Relaxed structures: R-3m B(01-12) on P42/nmc HfO2(001)

1 cell of B(01-12) on 2 of HfO2(001), with [01-1-1] along [110]; the film is strained by +2.9% and +0.1% in the plane and −0.5% along its normal. The learned potential PET-MAD placed the film on the substrate, for up to three pairs of terminations. DFT then relaxed up to 6 Å on each side of the interface, with the rest of the substrate held and the rest of the film rigid, and the same atoms of each slab alone.

The interface (B60Hf14O28), relaxed in r2SCAN+rVV10:
102
Lattice="3.5642 3.5642 0 -3.5642 3.5642 0 0 0 50.4" pbc="T T F"
O -1.809 3.572 7.514
O 1.755 3.572 7.514
Hf 1.76 1.789 8.458
Hf 1.76 5.354 8.458
O -0.022 1.791 9.392
O -0.022 5.355 9.392
O -1.803 3.571 10.123
O 1.761 3.571 10.123
Hf -0.024 3.565 11.096
Hf 3.541 3.565 11.096
O -0.004 1.783 12.095
O -0.004 5.347 12.095
O -1.78 3.564 12.693
O 1.784 3.564 12.693
Hf -1.782 1.782 13.706
Hf 1.782 1.782 13.706
O 0 1.782 14.745
O 0 5.346 14.745
O -1.782 3.564 15.244
O 1.782 3.564 15.244
Hf 0 0 16.282
Hf 0 3.564 16.282
O 0 1.782 17.321
O 0 5.346 17.321
O -1.782 3.564 17.82
O 1.782 3.564 17.82
Hf -1.782 1.782 18.859
Hf 1.782 1.782 18.859
O 0.022 1.397 19.745
O -0.041 5.322 19.951
O 1.666 3.476 20.388
O -1.656 3.274 20.58
Hf 3.507 3.565 21.326
Hf 0.042 3.632 21.648
O 0.589 1.705 22.223
O 0.136 5.494 22.607
O 1.917 3.763 22.978
O -1.148 3.452 23.466
Hf 1.89 1.894 23.903
Hf 1.705 5.258 24.334
O 0.215 1.233 24.741
O -0.133 5.399 25.235
B 0.072 0.808 26.111
B 1.966 3.854 26.328
B -0.298 6.24 26.412
B -1.032 1.871 27.077
B -2.347 3.269 27.096
B 0.789 1.472 27.504
B 1.951 2.63 27.593
B 1.587 4.317 28.053
B 0.093 5.843 28.092
B -0.467 1.478 28.742
B -2.778 3.804 28.737
B 2.635 3.339 29.105
B 0.141 4.409 29.478
B -0.323 2.705 29.866
B -1.568 3.956 29.874
B 1.193 3.409 30.513
B -0.864 5.463 30.515
B 0.85 5.124 30.969
B -1.533 2.736 31.11
B 0.182 2.389 31.561
B -1.888 4.46 31.563
B 0.886 3.904 32.217
B -0.371 5.15 32.218
B -0.821 3.441 32.596
B 0.237 0.95 32.977
B 2.095 4.054 33.354
B -0.213 6.37 33.35
B -0.77 2.002 34.01
B -2.262 3.495 34.008
B 0.949 1.658 34.462
B 2.13 2.834 34.603
B 1.774 4.559 35.056
B 0.281 6.052 35.053
B -0.273 1.684 35.71
B -2.58 4.002 35.71
B 2.842 3.54 36.089
B 0.335 4.613 36.469
B -0.114 2.905 36.843
B -1.371 4.153 36.847
B 1.401 3.594 37.501
B -0.672 5.665 37.503
B 1.048 5.321 37.955
B -1.336 2.933 38.095
B 0.379 2.586 38.546
B -1.691 4.657 38.549
B 1.098 4.113 39.186
B -0.157 5.368 39.189
B -0.602 3.671 39.591
B 0.457 1.167 39.916
B 2.33 4.28 40.31
B 0.01 6.602 40.311
B -0.544 2.245 40.93
B -2.025 3.73 40.931
B 1.178 1.883 41.426
B 2.318 3.026 41.535
B 1.868 4.849 41.977
B 0.586 6.138 41.979
B -0.109 1.745 42.527
B -2.523 4.161 42.527
B 3.069 3.77 42.862

The strained slab of R-3m B(01-12) alone (B60), relaxed in r2SCAN+rVV10:
60
Lattice="3.5642 3.5642 0 -3.5642 3.5642 0 0 0 30.24" pbc="T T F"
B 0.029 0.847 6.77
B 2.076 4.028 7.08
B -0.355 6.458 7.08
B -1.03 2.048 7.664
B -2.335 3.352 7.663
B 0.785 1.602 8.097
B 1.929 2.748 8.203
B 1.566 4.466 8.694
B 0.083 5.948 8.694
B -0.465 1.587 9.333
B -2.796 3.917 9.333
B 2.644 3.462 9.718
B 0.139 4.521 10.067
B -0.315 2.817 10.454
B -1.567 4.068 10.456
B 1.198 3.529 11.099
B -0.854 5.579 11.101
B 0.858 5.241 11.556
B -1.526 2.853 11.697
B 0.189 2.506 12.147
B -1.881 4.577 12.15
B 0.893 4.021 12.804
B -0.364 5.267 12.804
B -0.814 3.558 13.182
B 0.244 1.067 13.563
B 2.102 4.171 13.941
B -0.206 6.487 13.937
B -0.763 2.119 14.597
B -2.255 3.612 14.595
B 0.956 1.775 15.048
B 2.137 2.951 15.189
B 1.782 4.676 15.643
B 0.288 6.169 15.64
B -0.266 1.801 16.297
B -2.572 4.119 16.296
B 2.849 3.657 16.675
B 0.343 4.73 17.056
B -0.107 3.022 17.429
B -1.363 4.27 17.433
B 1.408 3.711 18.087
B -0.664 5.782 18.089
B 1.055 5.438 18.541
B -1.328 3.05 18.682
B 0.387 2.703 19.133
B -1.684 4.774 19.135
B 1.106 4.23 19.773
B -0.15 5.485 19.776
B -0.595 3.788 20.178
B 0.465 1.284 20.502
B 2.337 4.397 20.897
B 0.017 6.719 20.897
B -0.536 2.362 21.516
B -2.018 3.847 21.517
B 1.185 2 22.013
B 2.326 3.143 22.122
B 1.875 4.966 22.563
B 0.593 6.255 22.566
B -0.102 1.862 23.113
B -2.515 4.278 23.114
B 3.077 3.887 23.449
